Relaxed structures: HfS3 on PtSTe

In the stack, the two sheets are strained by up to about 3% to share a cell.

The stack (Hf16Pt12S60Te12), relaxed in r2SCAN+rVV10:
100
Lattice="7.3474 0 0 0 19.9805 0 0 0 26.0999" pbc="T T F"
S 3.672 2.194 7.001
S 7.346 2.194 7.001
S 1.839 5.523 7.001
S 5.513 5.523 7.001
S 3.672 8.853 7.001
S 7.346 8.853 7.001
S 1.84 12.184 7.001
S 5.513 12.184 7.001
S 3.672 15.513 7.001
S 7.346 15.513 7.001
S 1.839 18.843 7.001
S 5.513 18.843 7.001
Pt 1.836 3.325 8.21
Pt 5.509 3.325 8.21
Pt 0.002 6.655 8.208
Pt 3.676 6.655 8.208
Pt 1.836 9.986 8.208
Pt 5.51 9.986 8.208
Pt 0.003 13.314 8.208
Pt 3.676 13.314 8.208
Pt 1.836 16.646 8.209
Pt 5.51 16.646 8.209
Pt 0.002 19.974 8.206
Pt 3.676 19.974 8.206
Te 1.843 1.142 9.644
Te 5.517 1.142 9.644
Te 1.842 7.807 9.647
Te 5.516 7.807 9.647
Te 1.843 14.465 9.645
Te 5.517 14.465 9.645
Te 3.668 4.474 9.654
Te 7.342 4.474 9.654
Te 3.669 11.132 9.652
Te 7.343 11.132 9.652
Te 3.669 17.795 9.654
Te 7.343 17.795 9.654
S 1.221 1.883 13.246
S 4.895 1.883 13.246
S 1.241 4.802 13.249
S 4.915 4.802 13.249
S 1.218 6.872 13.243
S 4.891 6.872 13.243
S 1.228 9.804 13.231
S 4.902 9.804 13.231
S 1.236 11.873 13.234
S 4.91 11.873 13.234
S 1.239 16.86 13.228
S 4.913 16.86 13.228
S 1.228 19.795 13.232
S 4.902 19.795 13.232
S 1.214 14.791 13.268
S 4.888 14.791 13.268
Hf 3.063 0.846 14.774
Hf 6.736 0.846 14.774
Hf 3.066 5.841 14.777
Hf 6.74 5.841 14.777
Hf 3.069 10.838 14.771
Hf 6.743 10.838 14.771
Hf 3.065 15.836 14.778
Hf 6.738 15.836 14.778
S 3.065 3.344 15.717
S 6.739 3.344 15.717
S 3.065 8.34 15.715
S 6.738 8.34 15.715
S 3.065 13.334 15.717
S 6.738 13.334 15.717
S 3.065 18.331 15.716
S 6.739 18.331 15.716
S 1.228 0.847 16.611
S 4.902 0.847 16.611
S 1.229 5.843 16.613
S 4.902 5.843 16.613
S 1.23 10.837 16.608
S 4.904 10.837 16.608
S 1.228 15.834 16.614
S 4.902 15.834 16.614
Hf 1.228 3.346 17.559
Hf 4.902 3.346 17.559
Hf 1.228 8.341 17.558
Hf 4.902 8.341 17.558
Hf 1.228 13.336 17.558
Hf 4.902 13.336 17.558
Hf 1.228 18.331 17.559
Hf 4.902 18.331 17.559
S 3.064 2.313 19.089
S 6.738 2.313 19.089
S 3.064 4.382 19.085
S 6.738 4.382 19.085
S 3.064 7.308 19.089
S 6.738 7.308 19.089
S 3.064 9.378 19.085
S 6.738 9.378 19.085
S 3.064 12.303 19.089
S 6.738 12.303 19.089
S 3.064 14.372 19.085
S 6.737 14.372 19.085
S 3.064 17.299 19.089
S 6.738 17.299 19.089
S 3.064 19.368 19.085
S 6.738 19.368 19.085
